Relaxed structures from a DFT study of an adlayer of HCOO on Ru(10-15)

They can include metastable forms and reference structures, such as a clean host or a free molecule. Learned potentials proposed many of the starting structures, and made any amorphous part.

A slab (C8H8O16Ru80), relaxed in rev-vdW-DF2 with the first 40 atoms held:
112
Lattice="12.5651 0 0 -1.1695 10.7792 0 0 0 25" pbc="T T F"
Ru 6.883 0.747 6
Ru 6.591 3.442 6
Ru 6.299 6.136 6
Ru 6.006 8.831 6
Ru 0.308 0.034 6.134
Ru 0.016 2.728 6.134
Ru -0.276 5.423 6.134
Ru -0.569 8.118 6.134
Ru 4.544 1.856 6.803
Ru 4.252 4.551 6.803
Ru 3.96 7.246 6.803
Ru 3.667 9.941 6.803
Ru 10.535 1.143 6.937
Ru 10.242 3.838 6.937
Ru 9.95 6.533 6.937
Ru 9.657 9.227 6.937
Ru 2.498 0.271 7.607
Ru 2.205 2.966 7.607
Ru 1.913 5.661 7.607
Ru 1.621 8.355 7.607
Ru 8.196 2.252 7.741
Ru 7.903 4.947 7.741
Ru 7.611 7.642 7.741
Ru 7.318 10.337 7.741
Ru 0.159 1.381 8.411
Ru -0.134 4.075 8.411
Ru -0.426 6.77 8.411
Ru -0.718 9.465 8.411
Ru 6.149 0.667 8.544
Ru 5.857 3.362 8.544
Ru 5.564 6.057 8.544
Ru 5.272 8.752 8.544
Ru 10.385 2.49 9.214
Ru 10.092 5.185 9.214
Ru 9.8 7.88 9.214
Ru 9.508 10.574 9.214
Ru 3.81 1.777 9.348
Ru 3.518 4.471 9.348
Ru 3.225 7.166 9.348
Ru 2.933 9.861 9.348
Ru 8.335 0.901 10.002
Ru 8.045 3.602 10.003
Ru 7.75 6.29 10.002
Ru 7.46 8.992 10.003
Ru 1.77 0.192 10.142
Ru 1.476 2.887 10.136
Ru 1.185 5.582 10.142
Ru 0.891 8.277 10.136
Ru 6.014 2.013 10.793
Ru 5.719 4.712 10.788
Ru 5.43 7.403 10.793
Ru 5.134 10.101 10.788
Ru 11.983 1.306 10.911
Ru 11.687 3.988 10.924
Ru 11.399 6.695 10.911
Ru 11.102 9.377 10.924
Ru 3.935 0.426 11.608
Ru 3.628 3.124 11.63
Ru 3.35 5.816 11.608
Ru 3.043 8.513 11.63
Ru 9.641 2.407 11.697
Ru 9.327 5.104 11.72
Ru 9.056 7.797 11.697
Ru 8.743 10.493 11.719
Ru 1.559 1.523 12.356
Ru 1.264 4.241 12.361
Ru 0.974 6.913 12.356
Ru 0.679 9.631 12.361
Ru 7.552 0.826 12.487
Ru 7.267 3.497 12.493
Ru 6.967 6.215 12.487
Ru 6.682 8.887 12.493
Ru 11.751 2.648 13.097
Ru 11.407 5.317 13.085
Ru 11.166 8.038 13.097
Ru 10.823 10.706 13.085
Ru 5.193 1.941 13.241
Ru 4.92 4.619 13.242
Ru 4.608 7.331 13.241
Ru 4.335 10.008 13.242
O 2.138 1.389 14.384
O 1.812 4.519 14.393
O 1.553 6.779 14.384
O 1.227 9.909 14.394
O 8.156 1.069 14.482
O 7.965 3.335 14.49
O 7.571 6.458 14.482
O 7.38 8.724 14.49
C 2.427 0.281 14.924
C 1.842 5.67 14.924
C 8.249 2.214 15.01
C 7.664 7.604 15.01
O 11.591 2.846 15.146
O 11.387 5.106 15.144
O 11.005 8.236 15.146
O 10.802 10.496 15.144
O 5.261 2.172 15.305
O 5.049 4.433 15.297
O 4.677 7.562 15.305
O 4.465 9.822 15.297
C 11.467 3.975 15.71
C 10.881 9.365 15.71
C 5.191 3.309 15.863
C 4.606 8.699 15.863
H 2.754 0.324 15.981
H 2.17 5.714 15.981
H 8.626 2.238 16.05
H 8.041 7.627 16.05
H 11.42 3.972 16.815
H 10.833 9.361 16.815
H 5.253 3.319 16.968
H 4.669 8.709 16.968

A slab (C8H8O16Ru80), relaxed in rev-vdW-DF2 with the first 40 atoms held:
112
Lattice="12.5651 0 0 -1.1695 10.7792 0 0 0 25" pbc="T T F"
Ru 6.883 0.747 6
Ru 6.591 3.442 6
Ru 6.299 6.136 6
Ru 6.006 8.831 6
Ru 0.308 0.034 6.134
Ru 0.016 2.728 6.134
Ru -0.276 5.423 6.134
Ru -0.569 8.118 6.134
Ru 4.544 1.856 6.803
Ru 4.252 4.551 6.803
Ru 3.96 7.246 6.803
Ru 3.667 9.941 6.803
Ru 10.535 1.143 6.937
Ru 10.242 3.838 6.937
Ru 9.95 6.533 6.937
Ru 9.657 9.227 6.937
Ru 2.498 0.271 7.607
Ru 2.205 2.966 7.607
Ru 1.913 5.661 7.607
Ru 1.621 8.355 7.607
Ru 8.196 2.252 7.741
Ru 7.903 4.947 7.741
Ru 7.611 7.642 7.741
Ru 7.318 10.337 7.741
Ru 0.159 1.381 8.411
Ru -0.134 4.075 8.411
Ru -0.426 6.77 8.411
Ru -0.718 9.465 8.411
Ru 6.149 0.667 8.544
Ru 5.857 3.362 8.544
Ru 5.564 6.057 8.544
Ru 5.272 8.752 8.544
Ru 10.385 2.49 9.214
Ru 10.092 5.185 9.214
Ru 9.8 7.88 9.214
Ru 9.508 10.574 9.214
Ru 3.81 1.777 9.348
Ru 3.518 4.471 9.348
Ru 3.225 7.166 9.348
Ru 2.933 9.861 9.348
Ru 8.335 0.901 10.002
Ru 8.043 3.603 9.999
Ru 7.75 6.291 10.002
Ru 7.458 8.992 9.999
Ru 1.774 0.192 10.145
Ru 1.474 2.884 10.134
Ru 1.189 5.582 10.145
Ru 0.889 8.274 10.134
Ru 6.012 2.022 10.796
Ru 5.718 4.709 10.79
Ru 5.427 7.412 10.796
Ru 5.134 10.099 10.79
Ru 11.979 1.306 10.922
Ru 11.693 3.99 10.909
Ru 11.395 6.695 10.922
Ru 11.109 9.379 10.909
Ru 3.933 0.423 11.622
Ru 3.629 3.119 11.625
Ru 3.348 5.813 11.622
Ru 3.044 8.509 11.625
Ru 9.642 2.411 11.693
Ru 9.329 5.099 11.714
Ru 9.057 7.801 11.693
Ru 8.744 10.489 11.715
Ru 1.556 1.515 12.362
Ru 1.264 4.236 12.356
Ru 0.971 6.905 12.362
Ru 0.679 9.625 12.356
Ru 7.562 0.842 12.491
Ru 7.269 3.512 12.483
Ru 6.977 6.232 12.491
Ru 6.685 8.902 12.483
Ru 11.749 2.626 13.095
Ru 11.399 5.336 13.083
Ru 11.165 8.016 13.096
Ru 10.814 10.726 13.083
Ru 5.201 1.916 13.245
Ru 4.927 4.625 13.241
Ru 4.617 7.306 13.245
Ru 4.342 10.014 13.241
O 2.107 1.354 14.405
O 1.759 4.482 14.394
O 1.522 6.744 14.405
O 1.174 9.871 14.394
O 8.241 1.162 14.478
O 7.942 3.416 14.467
O 7.656 6.551 14.478
O 7.357 8.806 14.468
C 2.351 0.233 14.942
C 1.766 5.622 14.942
C 8.285 2.319 14.994
C 7.7 7.709 14.994
O 11.888 0.144 15.141
O 11.603 2.396 15.142
O 11.303 5.534 15.141
O 11.018 7.785 15.142
O 5.417 1.702 15.301
O 5.131 4.842 15.284
O 4.832 7.092 15.301
O 4.546 10.232 15.284
C 11.711 1.265 15.707
C 11.126 6.655 15.707
C 5.664 0.585 15.849
C 5.08 5.974 15.849
H 2.61 0.254 16.019
H 8.672 2.38 16.029
H 2.025 5.644 16.019
H 8.087 7.77 16.029
H 11.642 1.256 16.811
H 11.057 6.646 16.811
H 5.838 0.599 16.941
H 5.254 5.989 16.941

A slab (C8H8O16Ru80), relaxed in rev-vdW-DF2 with the first 40 atoms held:
112
Lattice="12.5651 0 0 -1.1695 10.7792 0 0 0 25" pbc="T T F"
Ru 6.883 0.747 6
Ru 6.591 3.442 6
Ru 6.299 6.136 6
Ru 6.006 8.831 6
Ru 0.308 0.034 6.134
Ru 0.016 2.728 6.134
Ru -0.276 5.423 6.134
Ru -0.569 8.118 6.134
Ru 4.544 1.856 6.803
Ru 4.252 4.551 6.803
Ru 3.96 7.246 6.803
Ru 3.667 9.941 6.803
Ru 10.535 1.143 6.937
Ru 10.242 3.838 6.937
Ru 9.95 6.533 6.937
Ru 9.657 9.227 6.937
Ru 2.498 0.271 7.607
Ru 2.205 2.966 7.607
Ru 1.913 5.661 7.607
Ru 1.621 8.355 7.607
Ru 8.196 2.252 7.741
Ru 7.903 4.947 7.741
Ru 7.611 7.642 7.741
Ru 7.318 10.337 7.741
Ru 0.159 1.381 8.411
Ru -0.134 4.075 8.411
Ru -0.426 6.77 8.411
Ru -0.718 9.465 8.411
Ru 6.149 0.667 8.544
Ru 5.857 3.362 8.544
Ru 5.564 6.057 8.544
Ru 5.272 8.752 8.544
Ru 10.385 2.49 9.214
Ru 10.092 5.185 9.214
Ru 9.8 7.88 9.214
Ru 9.508 10.574 9.214
Ru 3.81 1.777 9.348
Ru 3.518 4.471 9.348
Ru 3.225 7.166 9.348
Ru 2.933 9.861 9.348
Ru 8.332 0.902 10.001
Ru 8.047 3.605 10.002
Ru 7.756 6.294 10.017
Ru 7.468 8.99 10.017
Ru 1.767 0.188 10.139
Ru 1.477 2.886 10.137
Ru 1.183 5.584 10.141
Ru 0.888 8.273 10.135
Ru 6.013 2.017 10.788
Ru 5.716 4.719 10.778
Ru 5.422 7.403 10.777
Ru 5.128 10.102 10.787
Ru 11.981 1.308 10.921
Ru 11.686 3.99 10.913
Ru 11.393 6.695 10.943
Ru 11.099 9.38 10.928
Ru 3.937 0.433 11.602
Ru 3.632 3.119 11.627
Ru 3.361 5.808 11.603
Ru 3.046 8.513 11.627
Ru 9.64 2.409 11.694
Ru 9.331 5.09 11.731
Ru 8.753 10.513 11.704
Ru 8.997 7.795 11.776
Ru 1.264 4.241 12.35
Ru 1.562 1.508 12.357
Ru 0.993 6.904 12.361
Ru 0.676 9.626 12.36
Ru 7.543 0.839 12.487
Ru 7.263 3.516 12.489
Ru 6.922 6.178 12.462
Ru 6.652 8.91 12.483
Ru 11.759 2.628 13.099
Ru 11.442 5.326 13.097
Ru 11.248 8.027 13.131
Ru 10.858 10.754 13.087
Ru 5.196 1.939 13.242
Ru 4.943 4.633 13.248
Ru 4.645 7.316 13.244
Ru 4.328 10.01 13.242
O 9.2 7.81 13.93
O 2.158 1.361 14.393
O 1.87 4.471 14.36
O 1.735 6.741 14.35
O 1.276 9.885 14.371
O 8.181 1.119 14.482
O 7.935 3.379 14.499
O 7.374 8.979 14.503
C 8.499 8.502 14.759
C 2.464 0.248 14.917
C 1.989 5.618 14.883
C 8.244 2.265 15.015
O 11.873 0.143 15.149
O 11.632 2.4 15.151
O 11.569 5.582 15.153
O 11.705 7.851 15.181
O 5.237 2.158 15.306
O 5.004 4.417 15.311
O 4.812 7.569 15.296
O 4.528 9.822 15.287
C 11.725 1.271 15.717
C 11.685 6.712 15.723
C 4.745 8.707 15.849
H 8.934 8.652 15.762
C 5.136 3.289 15.871
H 2.373 5.645 15.921
H 2.799 0.279 15.971
H 8.616 2.299 16.057
H 11.665 1.263 16.821
H 11.784 6.688 16.826
H 4.879 8.728 16.947
H 5.162 3.29 16.977

A slab (C9H9O18Ru80), relaxed in rev-vdW-DF2 with the first 40 atoms held:
116
Lattice="12.5651 0 0 -1.1695 10.7792 0 0 0 25" pbc="T T F"
Ru 6.883 0.747 6
Ru 6.591 3.442 6
Ru 6.299 6.136 6
Ru 6.006 8.831 6
Ru 0.308 0.034 6.134
Ru 0.016 2.728 6.134
Ru -0.276 5.423 6.134
Ru -0.569 8.118 6.134
Ru 4.544 1.856 6.803
Ru 4.252 4.551 6.803
Ru 3.96 7.246 6.803
Ru 3.667 9.941 6.803
Ru 10.535 1.143 6.937
Ru 10.242 3.838 6.937
Ru 9.95 6.533 6.937
Ru 9.657 9.227 6.937
Ru 2.498 0.271 7.607
Ru 2.205 2.966 7.607
Ru 1.913 5.661 7.607
Ru 1.621 8.355 7.607
Ru 8.196 2.252 7.741
Ru 7.903 4.947 7.741
Ru 7.611 7.642 7.741
Ru 7.318 10.337 7.741
Ru 0.159 1.381 8.411
Ru -0.134 4.075 8.411
Ru -0.426 6.77 8.411
Ru -0.718 9.465 8.411
Ru 6.149 0.667 8.544
Ru 5.857 3.362 8.544
Ru 5.564 6.057 8.544
Ru 5.272 8.752 8.544
Ru 10.385 2.49 9.214
Ru 10.092 5.185 9.214
Ru 9.8 7.88 9.214
Ru 9.508 10.574 9.214
Ru 3.81 1.777 9.348
Ru 3.518 4.471 9.348
Ru 3.225 7.166 9.348
Ru 2.933 9.861 9.348
Ru 8.333 0.905 10.004
Ru 8.04 3.608 10.012
Ru 7.758 6.298 10.023
Ru 7.459 8.985 10.027
Ru 1.758 0.19 10.14
Ru 1.469 2.885 10.141
Ru 1.177 5.582 10.139
Ru 0.887 8.28 10.142
Ru 6.002 2.005 10.773
Ru 5.704 4.711 10.787
Ru 5.412 7.398 10.783
Ru 5.12 10.105 10.776
Ru 11.977 1.301 10.932
Ru 11.682 4.001 10.927
Ru 11.391 6.685 10.943
Ru 11.098 9.385 10.938
Ru 3.928 0.425 11.618
Ru 3.642 3.123 11.589
Ru 3.345 5.814 11.605
Ru 3.067 8.505 11.593
Ru 9.555 2.447 11.739
Ru 9.353 5.11 11.694
Ru 8.701 10.475 11.728
Ru 8.976 7.787 11.774
Ru 1.565 1.544 12.365
Ru 1.256 4.22 12.362
Ru 0.978 6.936 12.361
Ru 0.676 9.607 12.372
Ru 7.579 0.821 12.502
Ru 7.198 3.518 12.482
Ru 6.922 6.155 12.495
Ru 6.6 8.88 12.487
Ru 11.781 2.639 13.113
Ru 11.515 5.343 13.111
Ru 11.241 8.006 13.137
Ru 10.957 10.754 13.107
Ru 5.217 1.905 13.242
Ru 4.867 4.628 13.247
Ru 4.601 7.301 13.248
Ru 4.335 10.031 13.242
O 9.784 2.255 13.779
O 8.905 10.753 13.773
O 9.211 7.998 13.866
C 9.216 1.026 14.028
O 2.349 1.864 14.32
O 1.988 4.111 14.341
O 1.713 7.226 14.337
O 1.415 9.482 14.346
O 7.683 3.702 14.528
O 7.558 5.961 14.528
O 7.221 8.796 14.528
C 8.409 8.476 14.75
C 2.36 3.016 14.855
C 1.747 8.378 14.869
H 8.777 0.969 15.044
O -0.013 0.182 15.147
C 7.806 4.837 15.058
O 12.226 2.433 15.175
O 11.529 5.52 15.166
O 11.628 7.788 15.223
O 5.462 1.73 15.297
O 4.884 4.85 15.319
O 4.692 7.112 15.31
O 4.531 10.252 15.294
C -0.111 1.309 15.712
C 11.627 6.641 15.753
H 8.819 8.576 15.769
C 5.646 0.607 15.855
H 2.761 3.071 15.885
C 4.804 5.987 15.876
H 2.135 8.427 15.904
H 8.165 4.855 16.106
H 0.029 1.314 16.811
H 11.721 6.604 16.856
H 5.768 0.618 16.955
H 4.835 5.994 16.983

A slab (C9H9O18Ru80), relaxed in rev-vdW-DF2 with the first 40 atoms held:
116
Lattice="12.5651 0 0 -1.1695 10.7792 0 0 0 25" pbc="T T F"
Ru 6.883 0.747 6
Ru 6.591 3.442 6
Ru 6.299 6.136 6
Ru 6.006 8.831 6
Ru 0.308 0.034 6.134
Ru 0.016 2.728 6.134
Ru -0.276 5.423 6.134
Ru -0.569 8.118 6.134
Ru 4.544 1.856 6.803
Ru 4.252 4.551 6.803
Ru 3.96 7.246 6.803
Ru 3.667 9.941 6.803
Ru 10.535 1.143 6.937
Ru 10.242 3.838 6.937
Ru 9.95 6.533 6.937
Ru 9.657 9.227 6.937
Ru 2.498 0.271 7.607
Ru 2.205 2.966 7.607
Ru 1.913 5.661 7.607
Ru 1.621 8.355 7.607
Ru 8.196 2.252 7.741
Ru 7.903 4.947 7.741
Ru 7.611 7.642 7.741
Ru 7.318 10.337 7.741
Ru 0.159 1.381 8.411
Ru -0.134 4.075 8.411
Ru -0.426 6.77 8.411
Ru -0.718 9.465 8.411
Ru 6.149 0.667 8.544
Ru 5.857 3.362 8.544
Ru 5.564 6.057 8.544
Ru 5.272 8.752 8.544
Ru 10.385 2.49 9.214
Ru 10.092 5.185 9.214
Ru 9.8 7.88 9.214
Ru 9.508 10.574 9.214
Ru 3.81 1.777 9.348
Ru 3.518 4.471 9.348
Ru 3.225 7.166 9.348
Ru 2.933 9.861 9.348
Ru 8.339 0.905 10.016
Ru 8.052 3.6 10.02
Ru 7.758 6.298 10.023
Ru 7.462 8.991 10.017
Ru 1.77 0.19 10.136
Ru 1.472 2.885 10.131
Ru 1.184 5.58 10.138
Ru 0.887 8.273 10.132
Ru 6.003 2.018 10.782
Ru 5.709 4.706 10.786
Ru 5.421 7.412 10.782
Ru 5.12 10.094 10.784
Ru 11.982 1.304 10.933
Ru 11.684 3.992 10.924
Ru 11.396 6.695 10.934
Ru 11.101 9.383 10.923
Ru 3.938 0.425 11.604
Ru 3.626 3.117 11.612
Ru 3.352 5.819 11.602
Ru 3.044 8.507 11.613
Ru 9.346 5.106 11.705
Ru 8.767 10.497 11.689
Ru 9.578 2.401 11.769
Ru 8.991 7.806 11.772
Ru 1.582 1.5 12.356
Ru 1.26 4.245 12.352
Ru 0.991 6.888 12.359
Ru 0.679 9.632 12.35
Ru 7.521 0.807 12.476
Ru 7.206 3.542 12.483
Ru 6.924 6.173 12.489
Ru 6.639 8.911 12.483
Ru 11.857 2.64 13.124
Ru 11.458 5.349 13.094
Ru 11.265 8.03 13.125
Ru 10.907 10.742 13.093
Ru 5.198 1.918 13.242
Ru 4.872 4.634 13.244
Ru 4.612 7.315 13.24
Ru 4.316 10.02 13.242
O 9.858 2.36 13.889
O 9.254 7.991 13.882
O 2.306 1.334 14.359
O 1.845 4.459 14.366
O 1.663 6.724 14.373
O 1.299 9.846 14.358
O 8.229 0.941 14.483
O 7.709 3.777 14.528
O 7.554 6.031 14.527
O 7.333 8.959 14.497
C 8.486 8.55 14.745
C 9.211 1.665 14.75
C 2.541 0.209 14.894
C 1.882 5.599 14.912
C 7.821 4.916 15.058
O 12.119 0.207 15.166
O -0.228 2.47 15.18
O 11.453 5.586 15.161
O 11.685 7.848 15.193
O 5.508 1.74 15.282
O 4.962 4.881 15.314
O 4.807 7.147 15.294
O 4.569 10.26 15.278
C 12.307 1.337 15.729
C 11.6 6.714 15.735
C 5.77 0.624 15.825
H 9.556 1.728 15.796
H 8.895 8.666 15.764
C 4.962 6.027 15.861
H 2.858 0.228 15.955
H 2.151 5.613 15.986
H 8.186 4.94 16.104
H -0.115 1.312 16.827
H 11.663 6.688 16.841
H 6.028 0.647 16.9
H 5.099 6.047 16.959

A slab (C9H9O18Ru80), relaxed in rev-vdW-DF2 with the first 40 atoms held:
116
Lattice="12.5651 0 0 -1.1695 10.7792 0 0 0 25" pbc="T T F"
Ru 6.883 0.747 6
Ru 6.591 3.442 6
Ru 6.299 6.136 6
Ru 6.006 8.831 6
Ru 0.308 0.034 6.134
Ru 0.016 2.728 6.134
Ru -0.276 5.423 6.134
Ru -0.569 8.118 6.134
Ru 4.544 1.856 6.803
Ru 4.252 4.551 6.803
Ru 3.96 7.246 6.803
Ru 3.667 9.941 6.803
Ru 10.535 1.143 6.937
Ru 10.242 3.838 6.937
Ru 9.95 6.533 6.937
Ru 9.657 9.227 6.937
Ru 2.498 0.271 7.607
Ru 2.205 2.966 7.607
Ru 1.913 5.661 7.607
Ru 1.621 8.355 7.607
Ru 8.196 2.252 7.741
Ru 7.903 4.947 7.741
Ru 7.611 7.642 7.741
Ru 7.318 10.337 7.741
Ru 0.159 1.381 8.411
Ru -0.134 4.075 8.411
Ru -0.426 6.77 8.411
Ru -0.718 9.465 8.411
Ru 6.149 0.667 8.544
Ru 5.857 3.362 8.544
Ru 5.564 6.057 8.544
Ru 5.272 8.752 8.544
Ru 10.385 2.49 9.214
Ru 10.092 5.185 9.214
Ru 9.8 7.88 9.214
Ru 9.508 10.574 9.214
Ru 3.81 1.777 9.348
Ru 3.518 4.471 9.348
Ru 3.225 7.166 9.348
Ru 2.933 9.861 9.348
Ru 8.328 0.901 9.997
Ru 8.043 3.607 9.995
Ru 7.763 6.298 10.025
Ru 7.462 8.988 10.017
Ru 1.775 0.187 10.139
Ru 1.478 2.884 10.136
Ru 1.184 5.581 10.139
Ru 0.891 8.269 10.129
Ru 5.997 2.012 10.807
Ru 5.711 4.705 10.797
Ru 5.424 7.404 10.788
Ru 5.12 10.104 10.788
Ru 11.982 1.306 10.909
Ru 11.689 3.99 10.907
Ru 11.396 6.695 10.94
Ru 11.104 9.385 10.922
Ru 3.932 0.446 11.629
Ru 3.624 3.107 11.63
Ru 3.353 5.807 11.604
Ru 3.04 8.513 11.621
Ru 9.64 2.41 11.677
Ru 9.343 5.093 11.717
Ru 8.762 10.508 11.681
Ru 8.998 7.808 11.771
Ru 1.259 4.239 12.347
Ru 0.688 9.611 12.348
Ru 1.532 1.489 12.357
Ru 0.995 6.899 12.361
Ru 7.553 0.832 12.474
Ru 7.294 3.491 12.471
Ru 6.933 6.171 12.498
Ru 6.64 8.921 12.481
Ru 11.744 2.626 13.091
Ru 11.442 5.326 13.096
Ru 11.268 8.03 13.126
Ru 10.845 10.757 13.08
Ru 4.952 4.633 13.236
Ru 4.598 7.34 13.233
Ru 4.319 10.011 13.242
Ru 5.248 1.944 13.307
O 9.253 7.992 13.876
O 1.749 6.744 14.349
O 8.381 1.097 14.396
O 1.754 1.184 14.435
O 8.117 3.351 14.414
O 1.829 4.473 14.354
O 1.284 9.808 14.366
O 7.355 9.004 14.493
O 7.404 6.124 14.57
C 8.5 8.57 14.741
C 8.428 2.24 14.934
C 1.979 5.613 14.879
C 2.219 0.128 14.95
O 3.905 2.502 15.03
O 11.642 0.108 15.123
O 11.511 2.373 15.134
O 5.654 4.825 15.169
O 11.54 5.576 15.153
O 11.707 7.843 15.185
O 4.789 7.571 15.293
O 4.466 9.814 15.296
O 5.966 1.862 15.367
C 6.7 5.502 15.409
C 11.512 1.237 15.691
C 11.666 6.704 15.726
C 4.856 2.265 15.827
H 8.915 8.679 15.756
H 2.364 5.626 15.917
C 4.697 8.704 15.854
H 2.444 0.165 16.033
H 8.803 2.281 15.973
H 7.02 5.552 16.466
H 11.379 1.224 16.79
H 11.754 6.678 16.83
H 4.726 2.402 16.917
H 4.819 8.72 16.954

A slab (C9H9O18Ru80), relaxed in rev-vdW-DF2 with the first 40 atoms held:
116
Lattice="12.5651 0 0 -1.1695 10.7792 0 0 0 25" pbc="T T F"
Ru 6.883 0.747 6
Ru 6.591 3.442 6
Ru 6.299 6.136 6
Ru 6.006 8.831 6
Ru 0.308 0.034 6.134
Ru 0.016 2.728 6.134
Ru -0.276 5.423 6.134
Ru -0.569 8.118 6.134
Ru 4.544 1.856 6.803
Ru 4.252 4.551 6.803
Ru 3.96 7.246 6.803
Ru 3.667 9.941 6.803
Ru 10.535 1.143 6.937
Ru 10.242 3.838 6.937
Ru 9.95 6.533 6.937
Ru 9.657 9.227 6.937
Ru 2.498 0.271 7.607
Ru 2.205 2.966 7.607
Ru 1.913 5.661 7.607
Ru 1.621 8.355 7.607
Ru 8.196 2.252 7.741
Ru 7.903 4.947 7.741
Ru 7.611 7.642 7.741
Ru 7.318 10.337 7.741
Ru 0.159 1.381 8.411
Ru -0.134 4.075 8.411
Ru -0.426 6.77 8.411
Ru -0.718 9.465 8.411
Ru 6.149 0.667 8.544
Ru 5.857 3.362 8.544
Ru 5.564 6.057 8.544
Ru 5.272 8.752 8.544
Ru 10.385 2.49 9.214
Ru 10.092 5.185 9.214
Ru 9.8 7.88 9.214
Ru 9.508 10.574 9.214
Ru 3.81 1.777 9.348
Ru 3.518 4.471 9.348
Ru 3.225 7.166 9.348
Ru 2.933 9.861 9.348
Ru 8.33 0.904 9.993
Ru 8.04 3.607 9.997
Ru 7.76 6.299 10.023
Ru 7.461 8.989 10.015
Ru 1.771 0.193 10.137
Ru 1.481 2.889 10.142
Ru 1.192 5.585 10.145
Ru 0.891 8.275 10.13
Ru 6.011 2.016 10.777
Ru 5.694 4.706 10.821
Ru 5.417 7.397 10.789
Ru 5.124 10.098 10.782
Ru 11.984 1.308 10.914
Ru 11.684 3.993 10.899
Ru 11.397 6.701 10.937
Ru 11.104 9.389 10.924
Ru 3.941 0.43 11.606
Ru 3.63 3.116 11.642
Ru 3.36 5.776 11.642
Ru 3.04 8.508 11.623
Ru 9.636 2.408 11.685
Ru 9.332 5.098 11.715
Ru 8.756 10.524 11.683
Ru 9.012 7.823 11.755
Ru 1.554 1.507 12.362
Ru 1.217 4.255 12.355
Ru 0.995 6.914 12.357
Ru 0.686 9.627 12.354
Ru 7.533 0.825 12.474
Ru 7.278 3.482 12.477
Ru 6.948 6.177 12.484
Ru 6.636 8.907 12.478
Ru 11.726 2.628 13.09
Ru 11.4 5.327 13.093
Ru 11.287 8.036 13.126
Ru 10.874 10.763 13.082
Ru 5.234 1.896 13.243
Ru 4.606 7.331 13.243
Ru 4.327 9.997 13.235
Ru 4.994 4.596 13.35
O 9.285 8.122 13.84
O 2.052 1.314 14.428
O 8.086 3.298 14.434
O 1.339 4.545 14.426
O 1.69 6.782 14.359
O 1.265 9.854 14.372
O 8.123 1.034 14.494
O 7.646 6.186 14.462
O 7.347 9.013 14.491
C 8.519 8.649 14.722
C 2.38 0.202 14.942
C 1.654 5.656 14.94
C 8.28 2.184 14.997
O 3.751 3.955 14.976
O 11.82 0.135 15.142
O 11.559 2.388 15.142
O 5.985 4.872 15.22
O 11.234 5.602 15.156
O 11.636 7.838 15.209
O 4.867 2.008 15.273
O 4.832 7.59 15.288
O 4.533 9.839 15.284
C 7.025 5.56 15.366
C 4.076 2.944 15.641
C 11.647 1.26 15.708
C 11.418 6.714 15.741
H 8.947 8.786 15.728
C 4.772 8.73 15.842
H 2.664 0.217 16.012
H 8.636 2.22 16.044
H 1.919 5.647 16.014
H 7.441 5.632 16.39
H 3.637 2.838 16.652
H 11.561 1.249 16.811
H 11.388 6.689 16.849
H 4.931 8.752 16.936

A slab (C10H10O20Ru80), relaxed in rev-vdW-DF2 with the first 40 atoms held:
120
Lattice="12.5651 0 0 -1.1695 10.7792 0 0 0 25" pbc="T T F"
Ru 6.883 0.747 6
Ru 6.591 3.442 6
Ru 6.299 6.136 6
Ru 6.006 8.831 6
Ru 0.308 0.034 6.134
Ru 0.016 2.728 6.134
Ru -0.276 5.423 6.134
Ru -0.569 8.118 6.134
Ru 4.544 1.856 6.803
Ru 4.252 4.551 6.803
Ru 3.96 7.246 6.803
Ru 3.667 9.941 6.803
Ru 10.535 1.143 6.937
Ru 10.242 3.838 6.937
Ru 9.95 6.533 6.937
Ru 9.657 9.227 6.937
Ru 2.498 0.271 7.607
Ru 2.205 2.966 7.607
Ru 1.913 5.661 7.607
Ru 1.621 8.355 7.607
Ru 8.196 2.252 7.741
Ru 7.903 4.947 7.741
Ru 7.611 7.642 7.741
Ru 7.318 10.337 7.741
Ru 0.159 1.381 8.411
Ru -0.134 4.075 8.411
Ru -0.426 6.77 8.411
Ru -0.718 9.465 8.411
Ru 6.149 0.667 8.544
Ru 5.857 3.362 8.544
Ru 5.564 6.057 8.544
Ru 5.272 8.752 8.544
Ru 10.385 2.49 9.214
Ru 10.092 5.185 9.214
Ru 9.8 7.88 9.214
Ru 9.508 10.574 9.214
Ru 3.81 1.777 9.348
Ru 3.518 4.471 9.348
Ru 3.225 7.166 9.348
Ru 2.933 9.861 9.348
Ru 8.347 0.91 10.042
Ru 8.054 3.603 10.034
Ru 7.749 6.296 10.033
Ru 7.47 8.996 10.039
Ru 1.764 0.194 10.132
Ru 1.469 2.884 10.13
Ru 1.179 5.581 10.132
Ru 0.884 8.277 10.134
Ru 5.996 2.009 10.777
Ru 5.701 4.706 10.773
Ru 5.41 7.396 10.773
Ru 5.119 10.1 10.775
Ru 11.966 1.302 10.94
Ru 11.685 3.996 10.938
Ru 11.397 6.694 10.941
Ru 11.104 9.381 10.942
Ru 3.947 0.431 11.571
Ru 3.64 3.11 11.594
Ru 3.351 5.814 11.57
Ru 3.047 8.512 11.592
Ru 9.279 5.123 11.745
Ru 8.998 7.792 11.748
Ru 9.58 2.423 11.775
Ru 8.688 10.492 11.777
Ru 1.298 4.242 12.349
Ru 1.553 1.52 12.352
Ru 1 6.905 12.357
Ru 0.712 9.652 12.355
Ru 7.472 0.779 12.495
Ru 7.182 3.491 12.482
Ru 6.853 6.197 12.489
Ru 6.571 8.851 12.493
Ru 11.888 2.665 13.122
Ru 11.639 5.314 13.147
Ru 11.383 8.086 13.148
Ru 10.973 10.717 13.129
Ru 5.178 1.928 13.243
Ru 4.867 4.591 13.24
Ru 4.54 7.322 13.233
Ru 4.285 9.999 13.241
O 9.631 5.381 13.842
O 9.838 2.642 13.892
O 9.431 7.69 13.854
O 8.923 10.53 13.876
O 2.358 1.455 14.304
O 2.144 4.544 14.288
C 9.976 6.57 14.307
O 1.759 6.786 14.33
O 1.528 9.986 14.301
O 8.125 0.618 14.527
O 7.847 3.483 14.5
O 7.177 6.38 14.58
O 7.003 8.64 14.579
C 9.027 3.162 14.745
C 9.273 0.178 14.764
C 2.736 0.364 14.823
C 2.151 5.694 14.832
O -0.153 2.783 15.149
C 7.213 7.519 15.124
O -0.468 5.027 15.236
O -0.694 8.373 15.195
O 11.409 10.595 15.197
O 5.327 2.15 15.297
O 5.067 4.405 15.297
H 10.328 6.591 15.348
O 4.442 7.544 15.319
O 4.32 9.811 15.311
C -0.198 3.897 15.739
C -0.842 9.498 15.746
H 9.638 0.156 15.807
H 3.171 0.429 15.837
H 9.411 3.282 15.774
C 5.282 3.288 15.852
H 2.572 5.746 15.853
C 4.361 8.681 15.875
H 7.452 7.536 16.207
H 0.021 3.883 16.826
H -0.67 9.532 16.841
H 5.435 3.305 16.948
H 4.327 8.683 16.982
